Relaxed surfaces of ScCu5Ga7 (Imm2)

Miller indices refer to the conventional cell with roughly a = 5.2 Å, b = 8.8 Å, c = 8.5 Å. A slab's termination, or an adsorbate's site, needn't be the most stable one. Unless it was free, the lattice is the bulk crystal's, which may come from another functional.

A (001) slab with S added as an adsorbate (20 Cu, 28 Ga, 1 S and 4 Sc atoms), relaxed in RPBE with the first 26 atoms held:
53
Lattice="5.2467 8.9178 0 -5.2467 8.9178 0 0 0 22.2066" pbc="T T F"
Ga 0 0 6.307
Ga 0 8.918 6.307
Ga 0 4.459 6.545
Ga 0 13.377 6.545
Cu -1.261 2.215 7.006
Cu 1.261 2.215 7.006
Cu -1.261 6.703 7.006
Cu 1.261 6.703 7.006
Cu -1.261 11.133 7.006
Cu 1.261 11.133 7.006
Cu -1.261 15.621 7.006
Cu 1.261 15.621 7.006
Cu -2.623 8.918 7.084
Cu 2.623 8.918 7.084
Ga -2.623 4.459 7.478
Ga 2.623 4.459 7.478
Ga -2.623 7.267 9.066
Ga 2.623 7.267 9.066
Ga -2.623 10.568 9.066
Ga 2.623 10.568 9.066
Sc 0 0 9.163
Ga 0 3.017 9.207
Ga 0 5.901 9.207
Sc 0 8.918 9.163
Ga 0 11.935 9.207
Ga 0 14.818 9.207
Ga 2.584 13.385 10.318
Ga -2.606 13.378 10.354
Ga -2.681 8.932 11.179
Ga 2.678 8.902 11.175
Cu 1.313 2.248 11.275
Cu -1.341 6.693 11.278
Cu 1.346 6.669 11.313
Cu -1.321 11.132 11.323
Cu 1.301 11.067 11.32
Cu 3.918 11.162 11.265
Cu 1.27 15.661 11.327
Cu -0.016 13.358 11.445
Cu -1.288 15.626 11.366
Cu -0.012 4.458 11.519
Ga -0.091 8.937 12.278
Ga -5.229 8.939 12.408
Sc -2.441 4.41 13.192
Sc 2.519 4.468 13.253
Ga 0.019 2.606 13.575
Ga -0.084 6.265 13.557
Ga 0.056 11.754 13.584
Ga 0.329 14.742 13.593
Ga 2.197 7.723 13.74
Ga -2.58 10.352 13.746
Ga 2.621 10.393 13.737
Ga -2.578 7.538 13.756
S -1.634 15.015 14.885

A (001) slab with S added as an adsorbate (20 Cu, 28 Ga, 1 S and 4 Sc atoms), relaxed in RPBE with the first 26 atoms held:
53
Lattice="5.2467 8.9178 0 -5.2467 8.9178 0 0 0 22.2066" pbc="T T F"
Ga 0 0 6.307
Ga 0 8.918 6.307
Ga 0 4.459 6.545
Ga 0 13.377 6.545
Cu -1.261 2.215 7.006
Cu 1.261 2.215 7.006
Cu -1.261 6.703 7.006
Cu 1.261 6.703 7.006
Cu -1.261 11.133 7.006
Cu 1.261 11.133 7.006
Cu -1.261 15.621 7.006
Cu 1.261 15.621 7.006
Cu -2.623 8.918 7.084
Cu 2.623 8.918 7.084
Ga -2.623 4.459 7.478
Ga 2.623 4.459 7.478
Ga -2.623 7.267 9.066
Ga 2.623 7.267 9.066
Ga -2.623 10.568 9.066
Ga 2.623 10.568 9.066
Sc 0 0 9.163
Ga 0 3.017 9.207
Ga 0 5.901 9.207
Sc 0 8.918 9.163
Ga 0 11.935 9.207
Ga 0 14.818 9.207
Ga -2.601 13.377 10.352
Ga 2.601 13.377 10.352
Ga -2.623 8.918 11.23
Ga 2.623 8.918 11.23
Cu -1.326 6.672 11.307
Cu 1.326 6.672 11.307
Cu -3.92 11.164 11.307
Cu -1.327 11.177 11.302
Cu 1.327 11.177 11.302
Cu 3.92 11.164 11.307
Cu -1.327 15.575 11.302
Cu 1.327 15.575 11.302
Cu 0 4.459 11.386
Cu 0 13.376 11.424
Ga 0 9.14 12.363
Ga 0 17.613 12.363
Sc -2.317 4.46 13.264
Sc 2.317 4.46 13.264
Ga 0 2.231 13.542
Ga 0 6.687 13.543
Ga 0 11.893 13.614
Ga 0 14.86 13.614
Ga -2.73 7.505 13.762
Ga 2.73 7.505 13.762
Ga -2.517 10.333 13.763
Ga 2.517 10.333 13.763
S 0 4.458 14.663

A (001) slab (20 Cu, 28 Ga and 4 Sc atoms), relaxed in RPBE with the first 26 atoms held:
52
Lattice="5.2467 8.9178 0 -5.2467 8.9178 0 0 0 22.2066" pbc="T T F"
Ga 0 0 6.307
Ga 0 8.918 6.307
Ga 0 4.459 6.545
Ga 0 13.377 6.545
Cu -1.261 2.215 7.006
Cu 1.261 2.215 7.006
Cu -1.261 6.703 7.006
Cu 1.261 6.703 7.006
Cu -1.261 11.133 7.006
Cu 1.261 11.133 7.006
Cu -1.261 15.621 7.006
Cu 1.261 15.621 7.006
Cu -2.623 8.918 7.084
Cu 2.623 8.918 7.084
Ga -2.623 4.459 7.478
Ga 2.623 4.459 7.478
Ga -2.623 7.267 9.066
Ga 2.623 7.267 9.066
Ga -2.623 10.568 9.066
Ga 2.623 10.568 9.066
Sc 0 0 9.163
Ga 0 3.017 9.207
Ga 0 5.901 9.207
Sc 0 8.918 9.163
Ga 0 11.935 9.207
Ga 0 14.818 9.207
Ga -2.62 13.377 10.304
Ga 2.618 13.377 10.302
Ga -2.624 8.918 11.2
Ga 2.621 8.918 11.199
Cu -3.933 6.7 11.289
Cu -1.314 6.697 11.282
Cu 1.313 6.696 11.285
Cu 3.935 6.703 11.285
Cu -3.931 11.142 11.282
Cu -1.311 11.133 11.288
Cu 1.314 11.137 11.288
Cu 3.934 11.138 11.282
Cu -0.002 4.459 11.533
Cu -0.003 13.377 11.527
Ga -0.001 0.001 12.434
Ga -0.001 8.918 12.434
Sc -2.61 4.459 13.15
Sc 2.612 4.459 13.152
Ga -0.002 2.687 13.561
Ga -0.005 6.227 13.562
Ga -0.003 11.632 13.562
Ga -0.004 15.123 13.562
Ga -2.63 7.5 13.748
Ga 2.616 7.501 13.746
Ga -2.628 10.334 13.748
Ga 2.617 10.335 13.746

A (001) slab with S added as an adsorbate (10 Cu, 14 Ga, 1 S and 2 Sc atoms), relaxed in r2SCAN with the first 13 atoms held:
27
Lattice="5.1268 0 0 0 8.6663 0 0 0 22.0396" pbc="T T F"
Ga 0 0 6.31
Ga 0 4.333 6.687
Ga 2.563 4.333 6.755
Cu 1.248 2.154 6.982
Cu 3.878 2.154 6.982
Cu 1.248 6.512 6.982
Cu 3.878 6.512 6.982
Cu 2.563 0 7.085
Ga 2.563 1.619 9.006
Ga 2.563 7.047 9.006
Sc 0 0 9.094
Ga 0 2.936 9.142
Ga 0 5.731 9.142
Ga 2.548 4.317 10.311
Ga 2.588 0.008 11.049
Cu 3.793 6.483 11.142
Cu 3.869 2.121 11.166
Cu 1.319 2.183 11.16
Cu 1.264 6.563 11.19
Cu 0.017 4.336 11.441
Ga 0.092 0.073 12.186
Sc 2.534 4.35 13.17
Ga 5.027 6.1 13.26
Ga 5.094 2.597 13.361
Ga 2.524 1.455 13.532
Ga 2.868 7.552 13.601
S 1.577 5.996 14.845

A (001) slab with S added as an adsorbate (10 Cu, 14 Ga, 1 S and 2 Sc atoms), relaxed in r2SCAN with the first 13 atoms held:
27
Lattice="5.1268 0 0 0 8.6663 0 0 0 22.0396" pbc="T T F"
Ga 0 0 6.31
Ga 0 4.333 6.687
Ga 2.563 4.333 6.755
Cu 1.248 2.154 6.982
Cu 3.878 2.154 6.982
Cu 1.248 6.512 6.982
Cu 3.878 6.512 6.982
Cu 2.563 0 7.085
Ga 2.563 1.619 9.006
Ga 2.563 7.047 9.006
Sc 0 0 9.094
Ga 0 2.936 9.142
Ga 0 5.731 9.142
Ga 2.558 4.333 10.504
Ga 2.565 0 11.101
Cu 1.302 2.191 11.16
Cu 3.821 2.193 11.158
Cu 1.302 6.475 11.16
Cu 3.821 6.474 11.158
Cu 5.123 4.333 11.345
Ga 5.126 0 12.14
Ga 5.121 2.39 13.28
Ga 5.121 6.277 13.28
Sc 2.555 4.333 13.376
Ga 2.558 1.331 13.528
Ga 2.558 7.335 13.528
S 0.001 4.333 14.64
